Relaxed structures: Cmcm CaPtO3(010) on P-3m1 HfSe2(0001)

2 cells of CaPtO3(010) on 4 of HfSe2(0001), with [100] along [1-100]; the film is strained by +3.5% and +2.1% in the plane and −2.6% along its normal. The learned potential PET-MAD placed the film on the substrate, for up to three pairs of terminations. DFT then relaxed up to 6 Å on each side of the interface, with the rest of the substrate held and the rest of the film rigid, and the same atoms of each slab alone.

The interface (20 Ca, 16 Hf, 60 O, 20 Pt and 32 Se atoms), relaxed in r2SCAN+rVV10:
148
Lattice="0 6.5034 0 -7.5095 0 0 0 0 60.48" pbc="T T F"
Se -5.635 1.083 6.557
Se -1.88 1.083 6.557
Se -3.757 4.334 6.557
Se -0.003 4.334 6.557
Hf -5.636 3.245 8.111
Hf -1.881 3.245 8.111
Hf -3.759 6.497 8.111
Hf -0.004 6.497 8.111
Se -3.756 2.17 9.662
Se -0.002 2.17 9.662
Se -5.634 5.422 9.662
Se -1.879 5.422 9.662
Se -5.632 1.084 12.768
Se -1.877 1.084 12.768
Se -3.755 4.336 12.768
Se 0 4.336 12.768
Hf -3.755 0 14.323
Hf 0 0 14.323
Hf -5.632 3.252 14.323
Hf -1.877 3.252 14.323
Se -3.755 2.168 15.878
Se 0 2.168 15.878
Se -5.632 5.419 15.878
Se -1.877 5.419 15.878
Se -5.632 1.084 18.958
Se -1.877 1.084 18.958
Se -3.755 4.336 18.958
Se 0 4.336 18.958
Hf -3.755 0 20.513
Hf 0 0 20.513
Hf -5.632 3.252 20.513
Hf -1.877 3.252 20.513
Se -3.755 2.168 22.068
Se 0 2.168 22.068
Se -5.632 5.419 22.068
Se -1.877 5.419 22.068
Se -5.631 1.054 25.146
Se -3.733 4.305 25.144
Se -1.864 1.11 25.154
Se -7.498 4.364 25.154
Hf -3.711 6.47 26.648
Hf -0.035 0.05 26.732
Hf -5.653 3.221 26.651
Hf -1.817 3.3 26.729
Se -3.729 2.167 28.245
Se -7.482 2.197 28.319
Se -5.632 5.42 28.25
Se -1.882 5.448 28.319
Ca -4.658 0.553 30.629
Ca -4.653 3.806 30.628
O -6.798 0.557 31.517
O -2.517 0.555 31.517
O -6.794 3.806 31.516
O -2.513 3.809 31.516
O -4.659 2.181 32.044
O -4.652 5.432 32.045
Pt -6.577 2.181 32.731
Pt -2.737 2.182 32.729
Pt -6.573 5.433 32.729
Pt -2.733 5.433 32.731
O -0.902 2.182 33.491
O -0.898 5.434 33.491
O -6.239 0.555 33.97
O -3.071 0.557 33.97
O -6.239 3.807 33.97
O -3.071 3.808 33.97
Ca -0.9 0.556 35.117
Ca -4.655 2.181 35.104
Ca -0.9 3.808 35.117
Ca -4.655 5.433 35.104
O -6.857 2.178 36.26
O -2.453 2.187 36.26
O -6.857 5.429 36.26
O -2.453 5.438 36.26
O -4.655 0.554 36.728
O -4.655 3.806 36.728
Pt -6.533 0.557 37.503
Pt -2.777 0.556 37.503
Pt -6.533 3.809 37.503
Pt -2.777 3.808 37.503
O -0.899 0.56 38.279
O -0.899 3.812 38.279
O -6.211 2.189 38.746
O -3.102 2.176 38.746
O -6.211 5.44 38.746
O -3.102 5.428 38.746
Ca -4.657 0.555 39.907
Ca -0.901 2.187 39.9
Ca -4.657 3.807 39.907
Ca -0.901 5.438 39.9
O -6.857 0.552 41.058
O -2.453 0.561 41.059
O -6.857 3.803 41.058
O -2.453 3.813 41.059
O -4.655 2.18 41.526
O -4.655 5.432 41.526
Pt -6.533 2.183 42.301
Pt -2.777 2.182 42.302
Pt -6.533 5.435 42.301
Pt -2.777 5.433 42.302
O -0.899 2.186 43.078
O -0.899 5.438 43.078
O -6.211 0.563 43.545
O -3.102 0.55 43.544
O -6.211 3.815 43.545
O -3.102 3.802 43.544
Ca -0.901 0.561 44.699
Ca -4.657 2.181 44.705
Ca -0.901 3.812 44.699
Ca -4.657 5.433 44.705
O -6.857 2.178 45.857
O -2.453 2.187 45.857
O -6.857 5.429 45.857
O -2.453 5.438 45.857
O -4.655 0.554 46.325
O -4.655 3.806 46.325
Pt -6.533 0.557 47.1
Pt -2.777 0.556 47.1
Pt -6.533 3.809 47.1
Pt -2.777 3.808 47.1
O -0.899 0.56 47.877
O -0.899 3.812 47.877
O -6.211 2.189 48.343
O -3.102 2.176 48.343
O -6.211 5.44 48.343
O -3.102 5.428 48.343
Ca -4.656 0.555 49.49
Ca -0.901 2.186 49.503
Ca -4.656 3.807 49.49
Ca -0.901 5.438 49.503
O -6.802 0.557 50.654
O -2.509 0.556 50.654
O -6.802 3.809 50.654
O -2.509 3.808 50.654
O -4.655 2.18 51.126
O -4.655 5.432 51.126
Pt -6.475 2.183 51.901
Pt -2.835 2.182 51.901
Pt -6.475 5.435 51.901
Pt -2.835 5.434 51.901
O -0.9 2.177 52.57
O -0.9 5.429 52.57
O -6.274 0.559 53.151
O -3.039 0.556 53.15
O -6.274 3.81 53.151
O -3.039 3.808 53.15
Ca -0.901 0.552 53.905
Ca -0.901 3.804 53.905

The strained slab of Cmcm CaPtO3(010) alone (20 Ca, 60 O and 20 Pt atoms), relaxed in r2SCAN+rVV10:
100
Lattice="0 6.5034 0 -7.5095 0 0 0 0 38.4" pbc="T T F"
Ca -4.653 0.556 7.624
Ca -4.653 3.808 7.624
O -6.794 0.556 8.365
O -2.512 0.557 8.366
O -6.794 3.807 8.366
O -2.512 3.808 8.366
O -4.653 2.182 8.949
O -4.653 5.434 8.949
Pt -6.585 2.181 9.614
Pt -2.721 2.182 9.614
Pt -6.585 5.433 9.614
Pt -2.721 5.434 9.614
O -0.898 2.183 10.392
O -0.898 5.434 10.392
O -6.254 0.555 10.859
O -3.052 0.556 10.859
O -6.254 3.807 10.859
O -3.052 3.808 10.859
Ca -0.899 0.557 12.019
Ca -4.653 2.182 12.001
Ca -0.899 3.808 12.019
Ca -4.653 5.433 12.001
O -6.855 2.178 13.158
O -2.452 2.188 13.159
O -6.855 5.43 13.158
O -2.452 5.439 13.159
O -4.653 0.555 13.626
O -4.653 3.807 13.626
Pt -6.531 0.558 14.401
Pt -2.776 0.557 14.401
Pt -6.531 3.81 14.401
Pt -2.776 3.808 14.401
O -0.898 0.561 15.178
O -0.898 3.813 15.178
O -6.209 2.19 15.644
O -3.101 2.177 15.644
O -6.209 5.441 15.644
O -3.101 5.429 15.644
Ca -4.655 0.556 16.805
Ca -0.899 2.188 16.798
Ca -4.655 3.808 16.805
Ca -0.899 5.439 16.798
O -6.855 0.552 17.956
O -2.452 0.562 17.957
O -6.855 3.804 17.956
O -2.452 3.813 17.957
O -4.653 2.181 18.424
O -4.653 5.433 18.424
Pt -6.531 2.184 19.2
Pt -2.776 2.183 19.2
Pt -6.531 5.436 19.2
Pt -2.776 5.434 19.2
O -0.898 2.187 19.976
O -0.898 5.439 19.976
O -6.209 0.564 20.443
O -3.101 0.551 20.442
O -6.209 3.815 20.443
O -3.101 3.803 20.442
Ca -0.899 0.562 21.597
Ca -4.655 2.182 21.603
Ca -0.899 3.813 21.597
Ca -4.655 5.434 21.603
O -6.855 2.178 22.755
O -2.452 2.188 22.756
O -6.855 5.43 22.755
O -2.452 5.439 22.756
O -4.653 0.555 23.223
O -4.653 3.807 23.223
Pt -6.531 0.558 23.998
Pt -2.776 0.557 23.998
Pt -6.531 3.81 23.998
Pt -2.776 3.808 23.998
O -0.898 0.561 24.775
O -0.898 3.813 24.775
O -6.209 2.19 25.241
O -3.101 2.177 25.241
O -6.209 5.441 25.241
O -3.101 5.429 25.241
Ca -4.654 0.556 26.388
Ca -0.899 2.187 26.401
Ca -4.654 3.808 26.388
Ca -0.899 5.439 26.401
O -6.801 0.558 27.552
O -2.507 0.557 27.552
O -6.801 3.81 27.552
O -2.507 3.809 27.552
O -4.653 2.181 28.025
O -4.653 5.433 28.025
Pt -6.473 2.184 28.799
Pt -2.833 2.183 28.799
Pt -6.473 5.436 28.799
Pt -2.833 5.435 28.799
O -0.899 2.178 29.468
O -0.899 5.429 29.468
O -6.272 0.56 30.049
O -3.037 0.557 30.049
O -6.272 3.811 30.049
O -3.037 3.809 30.049
Ca -0.899 0.553 30.803
Ca -0.899 3.805 30.803

The interface (20 Ca, 16 Hf, 60 O, 20 Pt and 32 Se atoms), relaxed in r2SCAN+rVV10:
148
Lattice="0 6.5034 0 -7.5095 0 0 0 0 60.48" pbc="T T F"
Se -5.635 1.083 6.683
Se -1.88 1.083 6.683
Se -3.757 4.334 6.683
Se -0.003 4.334 6.683
Hf -5.636 3.245 8.237
Hf -1.881 3.245 8.237
Hf -3.759 6.497 8.237
Hf -0.004 6.497 8.237
Se -3.756 2.17 9.788
Se -0.002 2.17 9.788
Se -5.634 5.422 9.788
Se -1.879 5.422 9.788
Se -5.632 1.084 12.894
Se -1.877 1.084 12.894
Se -3.755 4.336 12.894
Se 0 4.336 12.894
Hf -3.755 0 14.45
Hf 0 0 14.45
Hf -5.632 3.252 14.45
Hf -1.877 3.252 14.45
Se -3.755 2.168 16.005
Se 0 2.168 16.005
Se -5.632 5.419 16.005
Se -1.877 5.419 16.005
Se -5.632 1.084 19.084
Se -1.877 1.084 19.084
Se -3.755 4.336 19.084
Se 0 4.336 19.084
Hf -3.755 0 20.64
Hf 0 0 20.64
Hf -5.632 3.252 20.64
Hf -1.877 3.252 20.64
Se -3.755 2.168 22.195
Se 0 2.168 22.195
Se -5.632 5.419 22.195
Se -1.877 5.419 22.195
Se -5.641 1.107 25.282
Se -1.897 1.051 25.268
Se -0.005 4.304 25.269
Se -3.771 4.358 25.282
Hf -1.919 3.221 26.776
Hf -7.491 6.474 26.778
Hf -3.805 0.039 26.857
Hf -5.609 3.292 26.86
Se -3.76 2.192 28.433
Se -0.025 2.164 28.386
Se -5.651 5.444 28.434
Se -1.879 5.415 28.382
Ca -0.976 0.531 30.853
Ca -0.982 3.782 30.853
O -6.974 2.156 31.618
O -2.484 2.157 31.606
O -6.985 5.408 31.606
O -2.495 5.409 31.617
O -4.734 0.53 32.019
O -4.735 3.782 32.019
Pt -6.524 0.531 32.821
Pt -2.945 0.53 32.82
Pt -6.524 3.781 32.821
Pt -2.945 3.784 32.821
O -0.98 0.531 33.535
O -0.98 3.783 33.535
O -6.223 2.156 34.053
O -3.248 2.157 34.052
O -6.221 5.408 34.053
O -3.246 5.409 34.053
Ca -0.983 2.157 35.139
Ca -0.977 5.409 35.139
Ca -4.734 0.531 35.239
Ca -4.735 3.783 35.239
O -6.937 0.528 36.358
O -2.533 0.537 36.359
O -6.937 3.779 36.358
O -2.533 3.789 36.359
O -4.734 2.156 36.827
O -4.734 5.408 36.827
Pt -6.613 2.159 37.602
Pt -2.857 2.158 37.602
Pt -6.613 5.411 37.602
Pt -2.857 5.41 37.602
O -0.979 2.162 38.378
O -0.979 5.414 38.378
O -6.291 0.539 38.845
O -3.182 0.526 38.845
O -6.291 3.791 38.845
O -3.182 3.778 38.845
Ca -0.98 0.537 39.999
Ca -4.737 2.158 40.005
Ca -0.98 3.789 39.999
Ca -4.737 5.409 40.005
O -6.937 2.154 41.157
O -2.533 2.163 41.158
O -6.937 5.405 41.157
O -2.533 5.415 41.158
O -4.734 0.531 41.625
O -4.734 3.782 41.625
Pt -6.613 0.533 42.4
Pt -2.857 0.532 42.401
Pt -6.613 3.785 42.4
Pt -2.857 3.784 42.401
O -0.979 0.537 43.177
O -0.979 3.788 43.177
O -6.291 2.165 43.644
O -3.182 2.152 43.643
O -6.291 5.417 43.644
O -3.182 5.404 43.643
Ca -4.737 0.532 44.804
Ca -0.98 2.163 44.798
Ca -4.737 3.783 44.804
Ca -0.98 5.415 44.798
O -6.937 0.528 45.956
O -2.533 0.537 45.956
O -6.937 3.779 45.956
O -2.533 3.789 45.956
O -4.734 2.156 46.424
O -4.734 5.408 46.424
Pt -6.613 2.159 47.199
Pt -2.857 2.158 47.199
Pt -6.613 5.411 47.199
Pt -2.857 5.41 47.199
O -0.979 2.162 47.976
O -0.979 5.414 47.976
O -6.291 0.539 48.442
O -3.182 0.526 48.442
O -6.291 3.791 48.442
O -3.182 3.778 48.442
Ca -0.981 0.537 49.537
Ca -0.981 3.788 49.537
Ca -4.736 2.157 49.657
Ca -4.736 5.408 49.657
O -7.007 2.159 50.771
O -2.462 2.159 50.771
O -7.007 5.411 50.771
O -2.462 5.41 50.771
O -4.735 0.529 51.293
O -4.735 3.781 51.293
Pt -6.721 0.532 51.993
Pt -2.748 0.533 51.993
Pt -6.721 3.784 51.993
Pt -2.748 3.785 51.993
O -0.98 0.53 52.807
O -0.98 3.781 52.807
O -6.258 2.16 53.232
O -3.214 2.159 53.23
O -6.258 5.412 53.232
O -3.214 5.411 53.23
Ca -4.736 0.534 53.794
Ca -4.736 3.786 53.794

The strained slab of Cmcm CaPtO3(010) alone (20 Ca, 60 O and 20 Pt atoms), relaxed in r2SCAN+rVV10:
100
Lattice="0 6.5034 0 -7.5095 0 0 0 0 35.84" pbc="T T F"
Ca -0.982 0.536 6.574
Ca -0.982 3.788 6.574
O -6.962 2.162 7.105
O -2.511 2.162 7.105
O -6.962 5.413 7.105
O -2.511 5.414 7.105
O -4.736 0.535 7.489
O -4.736 3.787 7.489
Pt -6.486 0.536 8.339
Pt -2.987 0.536 8.339
Pt -6.486 3.788 8.339
Pt -2.987 3.788 8.34
O -0.982 0.536 9.04
O -0.982 3.788 9.04
O -6.203 2.162 9.563
O -3.27 2.162 9.564
O -6.203 5.413 9.564
O -3.27 5.414 9.563
Ca -0.982 2.162 10.649
Ca -0.982 5.414 10.649
Ca -4.737 0.536 10.781
Ca -4.737 3.787 10.781
O -6.939 0.532 11.878
O -2.535 0.542 11.879
O -6.939 3.784 11.878
O -2.535 3.793 11.879
O -4.736 2.161 12.346
O -4.736 5.413 12.346
Pt -6.615 2.164 13.121
Pt -2.859 2.162 13.121
Pt -6.615 5.415 13.121
Pt -2.859 5.414 13.121
O -0.981 2.167 13.898
O -0.981 5.419 13.898
O -6.293 0.544 14.364
O -3.184 0.531 14.364
O -6.293 3.795 14.364
O -3.184 3.783 14.364
Ca -0.982 0.541 15.518
Ca -4.739 2.162 15.525
Ca -0.982 3.793 15.518
Ca -4.739 5.414 15.525
O -6.939 2.158 16.676
O -2.535 2.167 16.677
O -6.939 5.41 16.676
O -2.535 5.419 16.677
O -4.736 0.535 17.145
O -4.736 3.787 17.145
Pt -6.615 0.538 17.92
Pt -2.859 0.537 17.92
Pt -6.615 3.79 17.92
Pt -2.859 3.788 17.92
O -0.981 0.541 18.696
O -0.981 3.793 18.696
O -6.293 2.17 19.163
O -3.184 2.157 19.163
O -6.293 5.421 19.163
O -3.184 5.409 19.163
Ca -4.739 0.536 20.323
Ca -0.982 2.167 20.317
Ca -4.739 3.788 20.323
Ca -0.982 5.419 20.317
O -6.939 0.532 21.475
O -2.535 0.542 21.476
O -6.939 3.784 21.475
O -2.535 3.793 21.476
O -4.736 2.161 21.943
O -4.736 5.413 21.943
Pt -6.615 2.164 22.718
Pt -2.859 2.162 22.718
Pt -6.615 5.415 22.718
Pt -2.859 5.414 22.718
O -0.981 2.167 23.495
O -0.981 5.419 23.495
O -6.293 0.544 23.962
O -3.184 0.531 23.961
O -6.293 3.795 23.962
O -3.184 3.783 23.961
Ca -0.983 0.541 25.056
Ca -0.983 3.793 25.056
Ca -4.738 2.161 25.176
Ca -4.738 5.413 25.176
O -7.009 2.163 26.29
O -2.464 2.163 26.291
O -7.009 5.415 26.29
O -2.464 5.415 26.291
O -4.737 0.534 26.812
O -4.737 3.786 26.812
Pt -6.723 0.537 27.512
Pt -2.75 0.537 27.512
Pt -6.723 3.788 27.512
Pt -2.75 3.789 27.512
O -0.982 0.534 28.326
O -0.982 3.786 28.326
O -3.216 2.164 28.749
O -3.216 5.415 28.749
O -6.26 2.164 28.752
O -6.26 5.416 28.752
Ca -4.738 0.539 29.313
Ca -4.738 3.791 29.313

The interface (20 Ca, 16 Hf, 60 O, 20 Pt and 32 Se atoms), relaxed in r2SCAN+rVV10:
148
Lattice="0 6.5034 0 -7.5095 0 0 0 0 64" pbc="T T F"
Se -5.635 1.083 6.775
Se -1.88 1.083 6.775
Se -3.757 4.334 6.775
Se -0.003 4.334 6.775
Hf -5.636 3.245 8.329
Hf -1.881 3.245 8.329
Hf -3.759 6.497 8.329
Hf -0.004 6.497 8.329
Se -3.756 2.17 9.88
Se -0.002 2.17 9.88
Se -5.634 5.422 9.88
Se -1.879 5.422 9.88
Se -5.632 1.084 12.986
Se -1.877 1.084 12.986
Se -3.755 4.336 12.986
Se 0 4.336 12.986
Hf -3.755 0 14.541
Hf 0 0 14.541
Hf -5.632 3.252 14.541
Hf -1.877 3.252 14.541
Se -3.755 2.168 16.096
Se 0 2.168 16.096
Se -5.632 5.419 16.096
Se -1.877 5.419 16.096
Se -5.632 1.084 19.176
Se -1.877 1.084 19.176
Se -3.755 4.336 19.176
Se 0 4.336 19.176
Hf -3.755 0 20.731
Hf 0 0 20.731
Hf -5.632 3.252 20.731
Hf -1.877 3.252 20.731
Se -3.755 2.168 22.286
Se 0 2.168 22.286
Se -5.632 5.419 22.286
Se -1.877 5.419 22.286
Se -5.651 1.067 25.386
Se -1.885 1.074 25.383
Se -3.775 4.318 25.383
Se -0.011 4.324 25.388
Hf -5.65 3.235 26.948
Hf -1.892 3.243 26.947
Hf -3.763 6.488 26.934
Hf -0.017 6.492 26.954
Se -3.775 2.153 28.484
Se -0.022 2.159 28.515
Se -5.637 5.409 28.515
Se -1.889 5.41 28.483
O -2.79 0.529 30.965
O -2.789 3.785 30.965
Pt -3.015 2.158 32.089
Pt -3.008 5.41 32.091
O -1.315 2.155 33.02
O -1.307 5.406 33.024
O -3.551 0.531 33.353
O -3.552 3.783 33.352
Ca -1.314 0.529 34.469
Ca -4.732 2.157 34.544
Ca -1.314 3.78 34.47
Ca -4.733 5.409 34.542
O -7.091 2.162 35.586
O -7.091 5.413 35.586
O -2.704 2.154 35.712
O -2.704 5.406 35.712
O -4.929 0.531 36.125
O -4.929 3.783 36.125
Pt -6.807 0.536 36.867
Pt -3.051 0.528 36.92
Pt -6.807 3.788 36.867
Pt -3.051 3.78 36.92
O -1.18 0.536 37.662
O -1.18 3.788 37.662
O -6.492 2.164 38.128
O -3.384 2.152 38.128
O -6.492 5.416 38.128
O -3.384 5.403 38.128
Ca -4.938 0.531 39.289
Ca -1.182 2.162 39.282
Ca -4.938 3.783 39.289
Ca -1.182 5.414 39.282
O -7.138 0.527 40.44
O -2.735 0.536 40.441
O -7.138 3.779 40.44
O -2.735 3.788 40.441
O -4.936 2.156 40.908
O -4.936 5.407 40.908
Pt -6.814 2.158 41.684
Pt -3.058 2.157 41.684
Pt -6.814 5.41 41.684
Pt -3.058 5.409 41.684
O -1.18 2.162 42.46
O -1.18 5.413 42.46
O -6.492 0.538 42.927
O -3.384 0.526 42.926
O -6.492 3.79 42.927
O -3.384 3.778 42.926
Ca -1.182 0.536 44.081
Ca -4.938 2.157 44.087
Ca -1.182 3.788 44.081
Ca -4.938 5.409 44.087
O -7.138 2.153 45.239
O -2.735 2.162 45.24
O -7.138 5.405 45.239
O -2.735 5.414 45.24
O -4.936 0.53 45.707
O -4.936 3.782 45.707
Pt -6.814 0.533 46.482
Pt -3.058 0.531 46.483
Pt -6.814 3.784 46.482
Pt -3.058 3.783 46.483
O -1.18 0.536 47.259
O -1.18 3.788 47.259
O -6.492 2.164 47.725
O -3.384 2.152 47.725
O -6.492 5.416 47.725
O -3.384 5.403 47.725
Ca -4.938 0.531 48.886
Ca -1.182 2.162 48.88
Ca -4.938 3.783 48.886
Ca -1.182 5.414 48.88
O -7.138 0.527 50.037
O -2.735 0.536 50.038
O -7.138 3.779 50.037
O -2.735 3.788 50.038
O -4.936 2.156 50.506
O -4.936 5.407 50.506
Pt -6.804 2.155 51.249
Pt -6.804 5.407 51.249
Pt -3.056 2.16 51.298
Pt -3.056 5.412 51.298
O -1.175 2.155 52.043
O -1.175 5.406 52.043
O -6.461 0.53 52.466
O -6.461 3.781 52.466
O -3.332 0.534 52.585
O -3.332 3.786 52.585
Ca -1.001 0.53 53.593
Ca -1.001 3.782 53.593
Ca -5.07 2.154 53.689
Ca -5.07 5.405 53.689
O -7.309 2.159 54.846
O -7.309 5.411 54.846
O -5.026 0.526 55.176
O -5.026 3.778 55.176
Pt -6.745 0.536 56.089
Pt -6.745 3.787 56.089
O -6.599 2.158 57.211
O -6.599 5.41 57.211

The strained slab of Cmcm CaPtO3(010) alone (20 Ca, 60 O and 20 Pt atoms), relaxed in r2SCAN+rVV10:
100
Lattice="0 6.5034 0 -7.5095 0 0 0 0 40.32" pbc="T T F"
O -2.85 0.53 7.036
O -2.851 3.781 7.036
Pt -3.039 2.158 8.162
Pt -3.039 5.41 8.162
O -1.337 2.151 9.092
O -1.337 5.403 9.092
O -3.563 0.53 9.43
O -3.563 3.782 9.43
Ca -1.332 0.526 10.539
Ca -1.332 3.778 10.539
Ca -4.744 2.156 10.621
Ca -4.743 5.407 10.621
O -7.104 2.16 11.663
O -7.104 5.412 11.663
O -2.716 2.153 11.789
O -2.716 5.405 11.789
O -4.942 0.53 12.202
O -4.942 3.782 12.202
Pt -6.821 0.534 12.944
Pt -6.821 3.786 12.944
Pt -3.064 0.527 12.997
Pt -3.064 3.779 12.997
O -1.194 0.535 13.738
O -1.194 3.786 13.738
O -6.505 2.163 14.205
O -3.397 2.15 14.205
O -6.505 5.415 14.205
O -3.397 5.402 14.205
Ca -4.951 0.53 15.365
Ca -1.195 2.161 15.359
Ca -4.951 3.781 15.365
Ca -1.195 5.412 15.359
O -7.151 0.526 16.517
O -2.748 0.535 16.518
O -7.151 3.777 16.517
O -2.748 3.787 16.518
O -4.949 2.154 16.985
O -4.949 5.406 16.985
Pt -6.827 2.157 17.76
Pt -3.072 2.156 17.761
Pt -6.827 5.409 17.76
Pt -3.072 5.407 17.761
O -1.194 2.16 18.537
O -1.194 5.412 18.537
O -6.505 0.537 19.004
O -3.397 0.524 19.003
O -6.505 3.789 19.004
O -3.397 3.776 19.003
Ca -1.195 0.535 20.158
Ca -4.951 2.155 20.164
Ca -1.195 3.787 20.158
Ca -4.951 5.407 20.164
O -7.151 2.152 21.316
O -2.748 2.161 21.316
O -7.151 5.403 21.316
O -2.748 5.412 21.316
O -4.949 0.528 21.784
O -4.949 3.78 21.784
Pt -6.827 0.531 22.559
Pt -3.072 0.53 22.559
Pt -6.827 3.783 22.559
Pt -3.072 3.782 22.559
O -1.194 0.535 23.335
O -1.194 3.786 23.335
O -6.505 2.163 23.802
O -3.397 2.15 23.802
O -6.505 5.415 23.802
O -3.397 5.402 23.802
Ca -4.951 0.53 24.963
Ca -1.195 2.161 24.956
Ca -4.951 3.781 24.963
Ca -1.195 5.412 24.956
O -7.151 0.526 26.114
O -2.748 0.535 26.115
O -7.151 3.777 26.114
O -2.748 3.787 26.115
O -4.949 2.154 26.582
O -4.949 5.406 26.582
Pt -6.817 2.154 27.325
Pt -6.817 5.406 27.325
Pt -3.069 2.159 27.375
Pt -3.069 5.411 27.375
O -1.188 2.153 28.12
O -1.188 5.405 28.12
O -6.474 0.528 28.543
O -6.474 3.78 28.543
O -3.345 0.533 28.662
O -3.345 3.785 28.662
Ca -1.014 0.528 29.67
Ca -1.014 3.78 29.67
Ca -5.083 2.152 29.766
Ca -5.083 5.404 29.766
O -7.322 2.158 30.923
O -7.322 5.41 30.923
O -5.039 0.525 31.253
O -5.039 3.777 31.253
Pt -6.759 0.534 32.166
Pt -6.759 3.786 32.166
O -6.612 2.157 33.287
O -6.612 5.408 33.287
